Relaxed point defects in AgNa3Y4S4Se4 (C2/m)

Each is one defect in a periodic cell, named by the atoms that it adds and removes. Nearby atoms may have rearranged, and its site needn't be the most stable one. Unless it was free, the lattice is the bulk crystal's, which may come from another functional.

Na in place of one Se atom (Ag4Na13S16Se15Y16, charge +2, atomic moments summing to 0.3 μB), loosely relaxed in r2SCAN:
64
Lattice="-4.7742 -8.0954 6.5853 -4.7742 8.0954 6.5853 -9.5008 0 -6.6575" pbc="T T T"
Y -11.769 -0.025 -3.524
Na -8.279 -1.943 -3.409
Se -12.983 -1.939 -1.822
S -9.731 -3.996 -1.74
S -9.699 0.048 -1.724
S -2.604 0.017 -1.697
S -9.742 4.026 -1.741
Ag -7.504 -3.992 -0.214
Y -10.664 -2.005 -0.136
Na -7.05 0.007 -0.075
Y -10.555 2.054 -0.09
Ag -13.964 -8.008 0.138
S -11.659 0.056 1.438
S -11.656 4.053 1.434
S -11.65 -4.036 1.455
Se -8.364 -1.978 1.554
S -4.502 0.045 1.565
Se -8.325 2.04 1.556
Ag -13.871 0.029 2.413
Na -5.941 2.087 3.13
Na -13.037 -6.121 3.155
Na -5.977 -6.034 3.218
Y -9.462 -4.048 3.178
Na -5.931 -2.042 3.164
Y -9.529 0.023 3.239
Y -9.465 4.079 3.205
Na -12.973 -2.5 3.265
Na -12.976 2.533 3.273
Se -10.668 -2.039 4.843
S -14.517 0.013 4.847
Se -10.669 2.084 4.847
Se -10.666 6.05 4.847
Se -10.668 -6.008 4.854
Se -3.56 -6.03 4.906
S -7.332 -4.002 4.914
S -7.379 0.03 4.899
S -7.311 4.049 4.909
Na -4.946 0.075 6.182
Ag -12.232 -4.054 6.303
Y -8.315 -6.05 6.495
Na -4.772 -3.977 6.489
Y -15.472 -2.014 6.469
Y -8.381 -2.02 6.509
Na -11.912 0.011 6.455
Y -15.462 2.052 6.476
Y -8.382 2.068 6.512
Na -4.755 4.057 6.541
Y -8.323 6.091 6.496
Se -13.136 -2.016 8.112
S -16.439 0.01 8.064
S -9.373 0.021 8.096
Se -13.127 2.037 8.11
S -9.29 4.076 8.12
Se -5.947 6.093 8.131
Se -5.965 -6.036 8.168
S -9.27 -4.041 8.159
Se -5.994 -1.967 8.192
Se -6 2.024 8.192
Y -7.128 -3.985 9.755
Na -10.748 -1.996 9.802
Y -14.279 0.025 9.801
Y -7.19 4.085 9.805
Y -7.35 0.02 9.876
Se -8.327 -2.067 11.478

Na in place of one Y atom (Ag4Na13S16Se16Y15, charge -2), relaxed in r2SCAN:
64
Lattice="-4.7742 -8.0954 6.5853 -4.7742 8.0954 6.5853 -9.5008 0 -6.6575" pbc="T T T"
Y -11.884 0.051 -3.367
S -9.699 -4.049 -1.662
Se -13.015 -2.04 -1.733
S -9.694 -0.005 -1.667
S -2.622 -0.01 -1.637
Se -13.066 1.919 -1.638
S -9.563 4.047 -1.534
Y -10.707 -2.013 -0.066
Y -10.7 2.052 -0.095
Y -3.565 -2.018 -0.012
Na -7.138 0.008 -0.037
Ag -7.15 4.047 -0.046
S -11.682 -4.047 1.537
Se -8.355 -6.052 1.599
Se -8.357 -2.047 1.599
S -11.65 -0.012 1.562
S -4.575 -0.005 1.588
Se -1.203 1.922 1.563
Se -8.367 2.017 1.642
S -11.696 4.047 1.561
Se -8.369 6.075 1.641
Se -1.255 -2.043 1.654
Na -13.146 -6.03 3.239
Na -13.142 -2.07 3.235
Y -16.658 -0.052 3.219
Na -13.092 2.007 3.213
Na -13.094 6.086 3.213
Y -9.526 -4.05 3.262
Na -5.951 -2.012 3.291
Y -9.523 0 3.255
Na -5.899 2.065 3.271
Y -9.516 4.045 3.25
Na -2.388 4.047 3.292
Na -5.897 6.028 3.27
Se -10.677 -6.076 4.871
S -7.346 -4.048 4.946
Se -10.677 -2.019 4.868
Se -17.84 -1.921 4.947
S -14.467 0.003 4.92
S -7.394 0.009 4.945
Se -17.788 2.04 4.853
Se -10.689 2.045 4.911
Se -10.689 6.051 4.909
S -7.359 4.048 4.97
Y -15.474 -2.052 6.491
Na -11.911 -0.011 6.546
Y -15.48 2.013 6.52
Ag -11.912 4.048 6.547
Na -4.743 4.046 6.542
Y -8.343 -6.04 6.602
Na -4.798 -4.05 6.615
Y -8.343 -2.057 6.604
Ag -4.774 0 6.583
Y -8.336 2.015 6.572
S -9.478 -4.047 8.046
Se -5.977 -1.923 8.147
S -16.424 0.008 8.146
S -9.346 0.005 8.173
Se -6.028 2.04 8.24
S -9.345 4.046 8.171
Y -14.297 0 9.84
Na -10.724 2.008 9.88
Y -7.159 4.046 9.875
Ag -9.547 0 13.169

Ag in place of one S atom (Ag5Na12S15Se16Y16, charge +1), loosely relaxed in r2SCAN:
64
Lattice="-4.7742 -8.0954 6.5853 -4.7742 8.0954 6.5853 -9.5008 0 -6.6575" pbc="T T T"
Ag -7.432 -0.015 -5.136
Y -11.89 -4.053 -3.351
Y -11.884 0.002 -3.357
S -9.724 -4.035 -1.693
Se -13.041 -2.003 -1.712
S -9.699 -0.003 -1.672
S -2.572 0.011 -1.654
Se -13.041 2.004 -1.709
S -9.732 4.031 -1.7
Na -14.269 -4.044 -0.072
Na -14.27 4.046 -0.07
Y -10.714 -2.012 -0.048
Na -7.137 0 -0.041
Y -10.712 2.009 -0.048
Y -3.566 2.026 -0.016
Ag -6.805 -4.069 0.248
S -11.688 -4.066 1.538
S -11.683 4.067 1.536
Se -8.388 -6.083 1.6
Se -8.365 -2.049 1.588
S -11.664 0 1.558
S -4.543 0.001 1.574
Se -8.363 2.046 1.588
Se -1.203 2.005 1.646
Se -8.379 6.079 1.6
Se -1.198 -2.006 1.651
Y -9.527 -4.042 3.247
Na -13.072 -1.99 3.204
Y -16.653 0.003 3.216
Y -9.528 0.002 3.238
Na -13.072 1.99 3.205
Y -9.52 4.046 3.247
Na -5.949 -6.07 3.276
Na -5.956 -2.022 3.274
Na -5.956 2.022 3.275
Y -2.396 4.044 3.296
Na -5.949 6.069 3.278
Y -9.49 8.086 3.287
Na -13.126 -5.89 3.372
Na -13.12 5.881 3.376
Se -10.678 -6.072 4.879
Se -17.797 -1.995 4.901
Se -10.685 -2.039 4.896
S -7.362 0.001 4.933
Se -17.803 1.995 4.9
Se -10.681 2.046 4.898
Se -10.672 6.07 4.884
S -7.362 -4.052 4.967
S -14.495 -0.001 4.958
S -7.354 4.053 4.969
Y -15.391 -2.132 6.449
Ag -5.131 -0.014 6.358
Y -15.407 2.128 6.446
Ag -5.054 8.079 6.402
Na -11.908 0.002 6.543
Y -8.342 -2.016 6.564
Y -8.335 2.018 6.563
Y -8.339 6.074 6.564
Ag -11.572 -4.056 6.77
S -9.332 -4.046 8.188
Se -6.007 -2.02 8.239
S -9.329 0.003 8.167
Se -6.002 2.016 8.238
S -9.315 4.058 8.188

Ag in place of one S atom (Ag5Na12S15Se16Y16, charge +3), loosely relaxed in r2SCAN:
64
Lattice="-4.7742 -8.0954 6.5853 -4.7742 8.0954 6.5853 -9.5008 0 -6.6575" pbc="T T T"
Y -11.891 0.003 -3.345
Y -4.525 0 -3.164
S -9.673 -3.888 -1.788
S -9.67 3.885 -1.787
Se -13.04 -1.984 -1.693
S -9.674 -0.002 -1.702
Se -13.042 1.984 -1.691
Se -13.018 -5.994 -1.616
S -2.521 -0.003 -1.609
Se -13.017 5.992 -1.62
Y -10.454 -5.687 -0.182
Y -10.452 5.688 -0.183
Y -3.615 -2.073 0.023
Y -10.698 -1.916 -0.045
Na -7.137 0 -0.027
Y -10.699 1.915 -0.046
Y -3.613 2.071 0.025
Ag -0.773 -0.002 0.138
Ag -6.84 4.048 0.244
Ag -6.848 -4.05 0.27
S -11.658 -4.041 1.532
S -11.657 4.042 1.531
Se -8.378 -6.087 1.65
Se -8.363 -2.043 1.611
S -11.675 0.001 1.61
S -4.527 -0.001 1.574
Se -8.364 2.046 1.609
Se -8.382 6.086 1.651
Na -13.037 -2.066 3.151
Na -13.038 2.065 3.151
Na -13.088 -5.971 3.286
Na -5.937 -6.032 3.332
Y -9.505 -4.024 3.295
Y -2.421 -4.009 3.295
Na -5.974 -1.987 3.309
Y -9.525 0.004 3.28
Na -5.975 1.986 3.309
Y -9.505 4.023 3.298
Y -2.421 3.999 3.295
Na -13.085 5.967 3.288
Na -5.94 6.03 3.332
Se -10.67 -6.112 4.852
Se -10.709 -2.048 4.932
Se -10.712 2.048 4.934
Se -10.668 6.114 4.853
S -7.365 -4.042 5.011
S -7.38 0 4.98
S -7.363 4.043 5.014
S -14.681 0 5.235
Ag -17.137 -0.001 6.333
Ag -5.149 -0.019 6.427
Na -4.796 -3.951 6.615
Y -8.362 -2.015 6.586
Na -11.87 -0.001 6.592
Y -8.362 2.014 6.584
Na -4.796 3.951 6.616
S -9.349 -4.044 8.229
S -9.352 -0.001 8.222
S -9.347 4.043 8.23
Se -5.993 -6.028 8.258
Se -6.034 -2.009 8.301
Se -6.033 2.006 8.298
Se -5.993 6.025 8.262
Y -7.203 0.001 9.85

Ag in place of one S atom (Ag5Na12S15Se16Y16, charge -1), loosely relaxed in r2SCAN:
64
Lattice="-4.7742 -8.0954 6.5853 -4.7742 8.0954 6.5853 -9.5008 0 -6.6575" pbc="T T T"
S -9.788 -4.093 -1.651
S -9.771 -0.014 -1.676
S -9.774 4.032 -1.681
S -2.488 -0.022 -1.556
Y -10.872 -6.087 -0.088
Y -10.769 -2.056 -0.088
Na -7.203 -0.004 -0.101
Y -10.75 2.027 -0.077
Y -10.714 6.039 -0.067
Y -3.629 2.005 -0.039
Ag -6.753 -3.975 0.176
Ag -13.935 0.022 0.153
Ag -13.682 -7.394 0.369
Se -8.426 -6.056 1.525
S -11.765 -4.027 1.541
S -11.751 4.028 1.54
Se -8.284 5.959 1.532
Se -8.407 -2.057 1.557
Se -1.251 -1.99 1.646
S -11.712 -0.015 1.561
S -4.623 -0.021 1.555
Se -8.406 2.03 1.569
Se -1.386 2.045 1.663
Ag -11.723 7.948 1.863
Y -9.575 -4.08 3.206
Na -13.152 -2.049 3.237
Y -9.524 -0.001 3.22
Y -9.568 4.061 3.219
Na -13.211 -5.946 3.278
Na -6.001 -2.007 3.261
Y -2.453 -0.02 3.277
Na -13.155 2.018 3.273
Na -6.008 1.988 3.274
Y -2.435 4.077 3.313
Na -5.942 6.035 3.301
Na -13.193 5.864 3.379
Se -10.699 -6.138 4.803
Se -17.836 -2.007 4.843
Se -10.713 -2.036 4.836
S -7.415 -4.071 4.927
Se -3.606 -2.023 4.924
S -14.573 -0.004 4.929
S -7.409 -0.021 4.919
Se -10.705 2.025 4.862
Se -3.594 2.01 4.933
S -7.388 4.025 4.934
Se -10.669 6.07 4.884
Na -4.836 -4.089 6.545
Y -8.388 -2.039 6.525
Na -11.995 -0.002 6.478
Y -8.37 2.005 6.533
Na -4.817 4.087 6.565
Y -8.331 6.061 6.557
Ag -11.474 -3.968 6.702
S -9.391 -0.022 8.108
S -9.358 -4.066 8.175
Se -6.052 -2.019 8.187
Se -6.022 1.987 8.181
S -9.336 4.029 8.16
Y -7.232 -0.016 9.843
Na -10.78 2.036 9.788
Y -14.01 -0.055 9.861
Y -7.144 4.061 9.85
Se -8.4 2.062 11.319

Ag in place of one S atom (Ag5Na12S15Se16Y16, charge +2, atomic moments summing to 0.5 μB), loosely relaxed in r2SCAN:
64
Lattice="-4.7742 -8.0954 6.5853 -4.7742 8.0954 6.5853 -9.5008 0 -6.6575" pbc="T T T"
Y -11.903 0.005 -3.34
S -9.682 -3.935 -1.774
S -9.682 3.937 -1.776
Se -13.047 -1.993 -1.681
S -9.686 -0.004 -1.701
S -2.61 0.004 -1.654
Se -13.052 1.991 -1.678
Se -12.975 -6.115 -1.567
Se -12.974 6.113 -1.572
Y -10.69 1.96 -0.056
Na -14.249 -4.014 -0.02
Y -3.626 -2.066 0.014
Y -10.687 -1.959 -0.046
Na -7.144 -0.001 -0.036
Y -3.624 2.063 0.02
Na -14.248 4.014 -0.019
Ag -0.836 -0.003 0.073
Ag -6.806 -4.008 0.164
S -11.633 -4.064 1.511
S -11.631 4.061 1.511
Se -8.34 -6.077 1.644
Se -8.343 -2.052 1.601
S -11.644 0.004 1.583
S -4.552 -0.003 1.576
Se -8.348 2.051 1.603
Se -8.338 6.074 1.641
Se -1.248 -2.065 1.678
Se -1.252 2.063 1.674
Na -13.099 -5.993 3.238
Na -13.048 -2.021 3.179
Na -13.047 2.028 3.178
Na -13.093 5.991 3.238
Na -5.926 -6.051 3.335
Y -9.506 -4.024 3.269
Y -2.436 -4.044 3.327
Na -5.973 -1.994 3.31
Y -16.632 0.003 3.255
Y -9.51 -0.006 3.263
Na -5.971 1.998 3.308
Y -9.505 4.037 3.27
Y -2.434 4.028 3.329
Na -5.93 6.051 3.336
Se -10.69 -6.102 4.846
Se -10.683 -2.043 4.92
Se -10.678 2.046 4.919
Se -10.689 6.098 4.852
S -7.367 -4.058 5.009
S -14.474 -0.002 5.024
S -7.364 0.004 4.974
S -7.364 4.053 5.01
Y -15.214 -2.271 6.403
Ag -5.125 -0.015 6.448
Y -15.219 2.267 6.4
Y -8.347 -2.005 6.592
Na -11.864 0 6.579
Y -8.342 2.006 6.598
Ag -11.547 -4.116 6.699
Ag -17.174 -0.006 6.93
S -9.356 -4.03 8.232
S -9.316 -0.001 8.227
S -9.352 4.036 8.229
Se -6.025 -2.029 8.287
Se -6.02 2.024 8.285
Y -14.181 -0.01 9.901

Ag in place of one Se atom (Ag5Na12S16Se15Y16, charge +1), loosely relaxed in r2SCAN:
64
Lattice="-4.7742 -8.0954 6.5853 -4.7742 8.0954 6.5853 -9.5008 0 -6.6575" pbc="T T T"
Y -11.801 -0.054 -3.438
S -9.727 -4.032 -1.688
Se -13.035 -1.937 -1.723
S -9.71 0.029 -1.669
S -9.749 4.028 -1.694
S -2.593 -0.001 -1.634
Ag -13.244 1.79 -1.483
Y -10.681 -6.048 -0.062
Na -14.254 -4.03 -0.094
Y -10.692 -2.011 -0.061
Ag -7.137 -4.045 -0.035
Na -7.09 0 -0.01
Y -10.578 2.024 -0.002
Na -14.247 4.14 -0.024
Ag -13.925 -8.014 0.198
S -11.683 -4.032 1.537
S -11.661 0.035 1.529
S -11.68 4.031 1.52
Se -8.354 -6.054 1.603
Se -8.364 -2.027 1.603
S -4.524 0.018 1.619
Se -8.335 2.046 1.62
Se -8.36 6.055 1.609
Se -1.223 2.025 1.652
Na -13.068 -6.054 3.228
Na -5.938 -2.054 3.241
Na -13.069 -1.968 3.19
Y -16.65 -0.007 3.216
Na -13.083 2.024 3.232
Na -5.982 2.084 3.162
Y -9.499 -8.085 3.268
Na -5.952 -6.075 3.283
Y -9.512 -4.048 3.25
Y -9.544 -0.004 3.25
Y -9.513 4.061 3.267
Na -13.07 6.049 3.257
Se -17.8 2.017 4.847
Se -10.672 -6.045 4.917
Se -17.81 -2.03 4.863
Se -10.68 -2.037 4.909
S -14.489 0.002 4.925
S -7.357 0.005 4.926
Se -10.675 2.045 4.904
Se -10.668 6.063 4.912
S -7.345 -4.035 4.97
S -7.327 4.043 4.964
Ag -12.266 -4.023 6.236
Ag -5.248 -0.186 6.418
Y -15.466 -2.019 6.528
Y -8.329 -6.076 6.552
Y -8.364 -2.045 6.581
Na -11.909 0.001 6.552
Y -8.345 2.034 6.568
Y -8.328 6.085 6.556
S -16.448 0.002 8.145
S -9.296 -4.07 8.21
S -9.305 0.004 8.166
Se -5.952 1.998 8.175
S -9.3 4.054 8.177
Se -5.974 6.084 8.207
Se -5.998 -2.056 8.252
Y -7.175 -4.032 9.859
Na -10.726 -2.019 9.862
Y -7.153 4.058 9.868

Ag in place of one Se atom (Ag5Na12S16Se15Y16, charge +3), loosely relaxed in r2SCAN:
64
Lattice="-4.7742 -8.0954 6.5853 -4.7742 8.0954 6.5853 -9.5008 0 -6.6575" pbc="T T T"
S -9.768 -4.019 -1.726
Se -5.929 -2.012 -1.689
S -9.966 0.137 -1.669
S -9.764 4.039 -1.717
S -2.619 0.017 -1.649
Ag -12.68 0.167 -0.592
Y -10.645 -2.107 -0.077
Na -7.009 0.003 0.05
Y -10.384 2.16 0.101
Ag -13.945 -7.97 0.188
Ag -6.811 -4.047 0.258
S -11.727 -4.008 1.502
S -11.677 4.042 1.491
Se -8.389 -6.022 1.581
Se -8.403 -2.004 1.57
S -4.534 0.026 1.593
S -11.671 0.158 1.599
Se -1.245 2.038 1.639
Se -8.373 6.067 1.589
Se -8.239 2.072 1.672
Y -2.261 -0.153 2.987
Y -9.523 -8.062 3.241
Na -13.075 -6.039 3.203
Y -9.552 -4.042 3.238
Na -6.028 -2.039 3.203
Na -13.077 -1.925 3.206
Na -5.947 2.06 3.231
Na -13.047 5.998 3.191
Na -6.002 -6.105 3.283
Y -9.553 0.017 3.267
Na -13.088 2.077 3.29
Y -9.507 4.106 3.29
Se -17.8 -2.083 4.815
Se -3.625 -1.956 4.801
S -7.414 0.007 4.836
Se -10.715 -6.034 4.906
S -7.384 -4.017 4.944
Se -10.721 -2.013 4.883
S -14.516 0.019 4.899
Se -10.693 2.075 4.888
S -7.317 4.036 4.951
Ag -12.258 -3.972 6.227
Y -8.361 -6.046 6.517
Na -4.794 -4.044 6.493
Y -8.44 -2.061 6.542
Y -15.48 -1.975 6.517
Y -15.48 2.035 6.511
Y -8.415 2.076 6.545
Na -4.744 4.062 6.539
Y -8.348 6.078 6.479
Na -11.931 0.034 6.551
Ag -5.795 0.062 6.634
S -16.484 0.012 8.136
S -9.302 0.015 8.134
Se -5.936 6.015 8.107
Se -5.955 -2.001 8.181
Se -5.948 2.069 8.205
S -9.313 4.079 8.173
S -9.271 -4.074 8.252
Y -7.052 -3.887 9.713
Na -10.731 -1.987 9.838
Y -7.163 4.037 9.836
Y -7.185 0.016 9.885
Se -8.329 2.033 11.485

Ag in place of one Se atom (Ag5Na12S16Se15Y16, charge -1), loosely relaxed in r2SCAN:
64
Lattice="-4.7742 -8.0954 6.5853 -4.7742 8.0954 6.5853 -9.5008 0 -6.6575" pbc="T T T"
Na -8.35 -1.991 -3.315
Na -8.342 1.98 -3.312
S -9.717 -4.052 -1.649
S -9.768 -0.01 -1.614
S -2.621 -0.002 -1.631
S -9.772 4 -1.647
Ag -13.401 0.093 -0.253
Y -10.725 6.048 -0.06
Y -10.785 -2.035 -0.017
Y -3.577 -2.008 -0.002
Na -7.168 -0.003 -0.021
Y -10.853 1.948 -0.014
Y -3.563 2.023 0.007
Na -14.318 4.219 0.001
Ag -13.943 -8.039 0.134
Se -8.374 -6.079 1.621
S -11.701 -4.098 1.58
Se -8.38 -2.067 1.591
S -4.606 0.017 1.627
Se -8.457 2.059 1.557
S -11.751 4.046 1.554
Se -8.386 6.045 1.608
Se -1.277 -1.905 1.69
Se -1.257 1.935 1.693
S -11.656 -0.114 1.759
Na -6.051 2.108 3.099
Y -16.617 0.03 3.177
Na -13.097 1.967 3.248
Y -16.621 4.029 3.172
Y -9.514 -4.051 3.277
Na -13.075 -2.058 3.29
Na -5.961 -2.034 3.269
Y -9.464 -0.001 3.261
Y -9.545 4.05 3.262
Y -9.512 8.08 3.282
Y -2.524 -0.012 3.453
Se -17.794 -1.983 4.835
Se -10.679 -6.066 4.92
Se -3.574 -2.24 4.926
Se -10.641 -2.051 4.936
S -7.338 0.036 4.916
Se -17.792 1.982 4.853
Se -10.661 2.046 4.919
Ag -3.739 2.241 4.87
S -7.34 4.065 4.946
Se -10.688 6.057 4.916
S -7.332 -4.076 4.956
S -14.472 -0.023 4.952
Ag -12.215 -3.998 6.175
Ag -12.199 4.016 6.297
Y -8.275 -1.986 6.53
Y -15.485 2.01 6.527
Na -4.796 -4.152 6.616
Na -11.87 -0.002 6.569
Y -8.294 2.023 6.56
S -9.262 -3.999 8.133
Se -5.935 -1.945 8.172
S -16.456 -0.014 8.168
S -9.3 0.004 8.159
Se -5.962 2.025 8.188
S -9.28 4.047 8.167
Y -7.079 -3.949 9.755
Na -10.707 -2.052 9.832
Na -10.712 2.025 9.856

Ag in place of one Se atom (Ag5Na12S16Se15Y16, charge +2, atomic moments summing to 0.5 μB), loosely relaxed in r2SCAN:
64
Lattice="-4.7742 -8.0954 6.5853 -4.7742 8.0954 6.5853 -9.5008 0 -6.6575" pbc="T T T"
S -9.778 -4.01 -1.723
S -2.607 0.01 -1.653
S -9.758 0.08 -1.704
S -9.726 4.066 -1.739
Se -13.042 6.023 -1.735
Ag -12.809 0.69 -0.87
Y -10.712 -6.035 -0.091
Y -10.688 -2.016 -0.1
Na -14.184 3.976 -0.092
Na -7.049 -0.006 0.005
Y -10.375 2.14 0.02
Ag -13.98 -8.02 0.189
Ag -6.847 -4.028 0.216
S -11.705 -4.007 1.507
S -11.674 0.118 1.455
S -11.645 4.037 1.495
Se -8.379 -6.029 1.579
Se -8.399 -2.006 1.579
S -4.508 0.001 1.594
Se -8.366 6.07 1.588
Se -8.235 2.053 1.676
Y -2.227 -0.104 3.055
Na -13.064 -6.045 3.195
Y -9.545 -4.036 3.23
Na -6.001 -2.023 3.247
Na -13.085 -1.947 3.154
Y -9.588 0.008 3.238
Na -13.1 2.083 3.24
Na -13.056 6.03 3.231
Y -9.517 -8.074 3.253
Na -5.992 -6.104 3.291
Y -2.421 -4.044 3.3
Na -5.897 1.986 3.278
Y -9.497 4.089 3.272
Na -5.965 6.073 3.274
Se -10.7 -6.032 4.899
Se -10.74 -2.025 4.873
Se -3.575 -1.876 4.889
S -14.517 0.015 4.898
S -7.449 -0.007 4.872
Se -10.701 2.068 4.873
Se -10.675 6.066 4.889
S -7.385 -4.019 4.964
S -7.323 4.014 4.965
Ag -12.218 -4.009 6.271
Y -8.355 -6.069 6.528
Na -4.784 -4.005 6.524
Y -15.467 -1.989 6.517
Na -11.935 0.024 6.53
Y -8.342 6.078 6.49
Y -8.454 -2.064 6.556
Y -8.417 2.05 6.557
Ag -5.766 -0.018 6.661
S -16.458 0.011 8.126
Se -5.942 6.002 8.129
Se -5.999 -6.04 8.211
S -9.295 -4.088 8.246
Se -6.036 -2.061 8.242
S -9.331 -0.001 8.155
Se -6.011 2.057 8.229
S -9.323 4.079 8.179
Y -7.123 -3.972 9.798
Y -7.204 0.019 9.901
Se -8.344 2.028 11.509

Ag in place of one Se atom (Ag5Na12S16Se15Y16, charge -2, atomic moments summing to 0.5 μB), loosely relaxed in r2SCAN:
64
Lattice="-4.7742 -8.0954 6.5853 -4.7742 8.0954 6.5853 -9.5008 0 -6.6575" pbc="T T T"
Na -8.353 -2.004 -3.31
Y -4.735 -0.024 -3.29
Na -8.372 1.96 -3.29
Y -11.998 0.031 -3.178
S -9.723 -4.062 -1.651
S -9.7 -0.062 -1.602
S -2.611 -0.006 -1.63
S -9.741 4.028 -1.644
Ag -13.387 0.082 -0.255
Y -10.862 1.944 -0.075
Y -10.726 6.038 -0.059
Na -14.292 -4.147 -0.046
Y -10.79 -2.009 -0.03
Y -3.573 -2.001 0.011
Na -7.17 0.001 -0.021
Y -3.569 2.02 0.014
Ag -13.904 -8.059 0.147
S -11.754 4.056 1.548
Se -8.369 -6.076 1.628
S -11.694 -4.1 1.582
Se -8.376 -2.071 1.6
S -4.602 0.024 1.62
Se -1.245 1.934 1.643
Se -8.432 2.059 1.561
Se -8.377 6.052 1.618
Se -1.259 -1.917 1.68
S -11.667 -0.103 1.768
Y -16.592 -3.997 3.129
Na -6.04 2.109 3.114
Y -16.615 0.007 3.177
Y -9.465 0.011 3.245
Na -13.096 1.978 3.228
Y -9.554 4.048 3.246
Y -9.516 -4.045 3.284
Na -13.076 -2.052 3.286
Na -5.954 -2.023 3.27
Na -5.932 6.035 3.25
Se -17.797 -1.976 4.836
Se -10.681 -6.067 4.915
S -7.327 -4.073 4.948
Se -3.584 -2.237 4.922
Se -10.636 -2.038 4.934
S -7.358 0.033 4.927
Se -17.786 1.984 4.851
Se -10.671 2.047 4.926
Ag -3.755 2.231 4.879
Se -10.695 6.057 4.925
S -14.466 -0.015 4.954
S -7.368 4.067 4.951
Ag -12.223 -3.949 6.165
Ag -12.231 4.026 6.279
Y -8.27 -1.995 6.546
Y -15.489 2.008 6.529
Na -11.902 -0.003 6.553
Y -8.302 2.026 6.567
Na -4.823 4.204 6.642
S -9.269 -3.997 8.121
Se -5.93 -1.957 8.173
S -16.451 -0.012 8.176
S -9.314 0.005 8.162
Se -5.983 2.019 8.195
S -9.299 4.045 8.167
Y -7.122 4.045 9.82
Na -10.706 2.021 9.867

Ag in place of one Y atom (Ag5Na12S16Se16Y15, charge -2), loosely relaxed in r2SCAN:
64
Lattice="-4.7742 -8.0954 6.5853 -4.7742 8.0954 6.5853 -9.5008 0 -6.6575" pbc="T T T"
Y -11.884 0.076 -3.367
S -9.696 -4.048 -1.669
Se -13.01 -2.029 -1.733
S -9.699 -0.003 -1.665
S -2.621 -0.002 -1.631
Se -13.075 1.939 -1.65
S -9.593 4.048 -1.576
Y -10.705 -2.02 -0.058
Ag -14.27 0.002 -0.077
Y -10.712 2.062 -0.118
Na -14.29 -4.051 -0.041
Y -3.567 -2.017 -0.017
Na -7.137 0.012 -0.037
Y -3.553 2.059 0.043
S -11.679 -4.052 1.543
Se -8.355 -6.058 1.607
Se -8.349 -2.041 1.602
S -11.647 -0.006 1.557
S -4.573 -0.002 1.593
Se -1.187 1.937 1.573
Se -8.374 2.025 1.633
S -11.693 4.044 1.555
Se -8.372 6.068 1.624
Se -1.258 -2.033 1.656
Na -13.148 -6.026 3.244
Na -13.139 -2.081 3.232
Y -16.658 -0.073 3.22
Na -13.095 2.002 3.207
Y -16.659 4.044 3.22
Na -13.095 6.09 3.204
Y -9.524 -4.039 3.258
Na -5.949 -2.007 3.302
Y -9.523 -0.009 3.258
Na -5.898 2.071 3.271
Y -9.519 4.055 3.256
Na -5.897 6.018 3.273
Y -9.522 8.086 3.258
Se -10.665 -6.067 4.884
Se -10.671 -2.027 4.886
Se -17.849 -1.938 4.937
S -14.47 -0.003 4.922
Se -17.784 2.029 4.853
Se -10.691 2.041 4.905
Se -10.696 6.055 4.909
S -7.349 -4.05 4.958
S -7.394 0.008 4.952
S -7.361 4.045 4.97
Ag -11.946 -4.049 6.52
Y -15.484 -2.064 6.475
Ag -19.045 -0.001 6.511
Na -11.909 -0.012 6.547
Y -15.48 2.019 6.52
Ag -11.911 4.046 6.549
Na -4.75 4.048 6.544
Y -8.331 -2.063 6.624
Y -8.336 2.016 6.573
S -9.455 -4.046 8.079
S -16.419 0.005 8.139
Se -5.965 -1.938 8.156
S -9.341 -0.002 8.175
Se -6.029 2.029 8.24
S -9.344 4.048 8.177
Ag -7.19 -4.041 9.841
Na -10.72 2.004 9.889

Ag in place of one Y atom (Ag5Na12S16Se16Y15, charge -1, atomic moments summing to 0.8 μB), loosely relaxed in r2SCAN:
64
Lattice="-4.7742 -8.0954 6.5853 -4.7742 8.0954 6.5853 -9.5008 0 -6.6575" pbc="T T T"
Y -11.878 0.063 -3.369
S -9.724 -4.052 -1.677
Se -13.035 -1.991 -1.721
S -9.7 0.007 -1.669
Se -13.074 1.97 -1.664
S -2.607 -0.003 -1.621
S -9.616 4.044 -1.598
Na -14.275 -4.049 -0.064
Y -10.696 -2.009 -0.067
Ag -14.27 0 -0.075
Y -10.674 2.063 -0.089
Ag -7.203 4.048 -0.083
Ag -7.138 -4.046 -0.039
Y -3.568 -2.012 -0.004
Na -7.136 0.01 -0.034
S -11.674 -4.044 1.529
S -11.669 -0.005 1.546
Se -8.351 -6.054 1.595
Se -8.36 -2.044 1.606
Se -1.23 -1.999 1.648
S -4.563 0.011 1.595
Se -8.36 2.024 1.63
Se -1.18 1.962 1.585
S -11.693 4.05 1.55
Se -8.373 6.066 1.635
Na -13.078 2.003 3.218
Na -13.082 6.091 3.22
Y -9.523 -8.077 3.252
Na -13.12 -6.016 3.255
Y -9.52 -4.068 3.262
Y -2.384 -4.042 3.287
Na -13.124 -2.088 3.252
Na -5.956 -2.006 3.286
Y -9.523 0.015 3.256
Na -5.919 2.081 3.26
Y -9.52 4.029 3.251
Na -5.917 6.009 3.257
Se -10.676 -6.068 4.893
Se -17.859 -1.966 4.925
Se -10.672 -2.028 4.876
S -14.477 -0.006 4.914
Se -17.802 1.999 4.86
Se -10.692 2.042 4.918
Se -10.68 6.055 4.908
S -7.344 -4.043 4.957
S -7.375 -0.007 4.964
S -7.367 4.051 4.98
Y -15.458 -2.064 6.486
Na -11.912 -0.015 6.547
Y -15.464 2.005 6.533
Y -8.358 -6.026 6.603
Y -8.36 -2.07 6.612
Y -8.351 2.01 6.566
Na -4.767 4.047 6.568
S -9.433 -4.048 8.104
S -16.441 -0.008 8.132
Se -5.961 -1.97 8.172
S -9.339 -0.005 8.179
Se -6.008 1.989 8.232
S -9.32 4.043 8.186
Ag -7.193 -4.043 9.841
Y -7.161 -0.074 9.879
Na -10.736 2.004 9.877
Ag -9.545 -0.001 13.167
